Relaxed surfaces of NbTa2N3 (P-62m)

Miller indices refer to the conventional cell with roughly a = 5.1 Å, c = 2.9 Å. A slab's termination, or an adsorbate's site, needn't be the most stable one. Unless it was free, the lattice is the bulk crystal's, which may come from another functional.

A (10-10) slab (6 N, 2 Nb and 4 Ta atoms), relaxed in RPBE with the first 6 atoms held:
12
Lattice="2.9065 0 0 0 5.1408 0 0 0 22.3201" pbc="T T F"
Nb 0 0.101 6.281
N 1.453 1.592 6.352
Ta 0 2.548 7.649
N 1.453 4.247 7.69
N 1.453 1.7 9.145
Ta 0 0 9.168
Nb 0 2.566 10.642
N 1.453 4.314 10.64
N 1.453 1.67 12.181
Ta 0 5.124 12.162
Ta 0 2.672 13.521
N 1.453 4.145 13.456

A (10-10) slab with CO added as an adsorbate (1 C, 12 N, 4 Nb, 1 O and 8 Ta atoms), relaxed in RPBE with the first 12 atoms held:
26
Lattice="-5.813 0 0 -2.9065 -5.1408 0 0 0 22.3201" pbc="T T F"
Nb -5.813 -5.04 6.281
Nb -2.906 -5.04 6.281
N -7.266 -3.549 6.352
N -4.36 -3.549 6.352
Ta -5.813 -2.592 7.649
Ta -2.906 -2.592 7.649
N -4.36 -0.894 7.69
N -1.453 -0.894 7.69
N -7.266 -3.441 9.145
N -4.36 -3.441 9.145
Ta -2.906 0 9.168
Ta 0 0 9.168
Nb -5.813 -2.575 10.647
Nb -2.906 -2.573 10.631
N -4.362 -0.824 10.64
N -1.451 -0.824 10.64
N -7.262 -3.469 12.165
N -4.363 -3.469 12.165
Ta -5.813 -0.008 12.179
Ta -2.906 -0.014 12.165
N -4.352 -0.987 13.434
N -1.458 -0.986 13.435
Ta -5.813 -2.462 13.528
Ta -2.906 -2.503 13.552
C -2.883 -3.944 15.086
O -2.877 -4.64 16.03

A (10-10) slab with CO added as an adsorbate (1 C, 12 N, 4 Nb, 1 O and 8 Ta atoms), relaxed in RPBE with the first 12 atoms held:
26
Lattice="-5.813 0 0 -2.9065 -5.1408 0 0 0 22.3201" pbc="T T F"
Ta -5.813 -2.465 6.291
Ta -2.906 -2.465 6.291
N -4.36 -0.993 6.356
N -1.453 -0.993 6.356
N -7.266 -3.468 7.63
N -4.36 -3.468 7.63
Ta -5.813 -0.014 7.652
Ta -2.906 -0.014 7.652
Nb -5.813 -2.57 9.168
Nb -2.906 -2.57 9.168
N -4.36 -0.83 9.168
N -1.453 -0.83 9.168
Ta -5.813 -0.003 10.634
Ta -2.906 -0.003 10.647
N -7.265 -3.434 10.658
N -4.361 -3.433 10.662
N -4.356 -0.896 12.117
N -1.457 -0.895 12.106
Ta -5.813 -2.584 12.185
Ta -2.904 -2.589 12.162
N -7.282 -3.551 13.428
N -4.369 -3.55 13.437
Nb -5.807 -5.043 13.545
Nb -2.907 -5.066 13.562
C -6.06 -1.372 15.101
O -6.137 -2.041 16.059

A (10-10) slab with CO added as an adsorbate (1 C, 12 N, 4 Nb, 1 O and 8 Ta atoms), relaxed in RPBE with the first 12 atoms held:
26
Lattice="-5.813 0 0 -2.9065 -5.1408 0 0 0 22.3201" pbc="T T F"
Nb -5.813 -5.04 6.281
Nb -2.906 -5.04 6.281
N -7.266 -3.549 6.352
N -4.36 -3.549 6.352
Ta -5.813 -2.592 7.649
Ta -2.906 -2.592 7.649
N -4.36 -0.894 7.69
N -1.453 -0.894 7.69
N -7.266 -3.441 9.145
N -4.36 -3.441 9.145
Ta -2.906 0 9.168
Ta 0 0 9.168
Nb -5.813 -2.576 10.635
Nb -2.906 -2.576 10.635
N -4.36 -0.824 10.644
N -1.453 -0.823 10.642
N -7.266 -3.459 12.111
N -4.36 -3.488 12.179
Ta -5.807 -0.015 12.186
Ta -2.913 -0.015 12.186
N -1.453 -1.011 13.444
Ta -5.832 -2.494 13.522
Ta -2.888 -2.494 13.522
N -4.36 -1.02 13.454
C -7.266 -3.717 14.916
O -7.266 -4.229 15.983
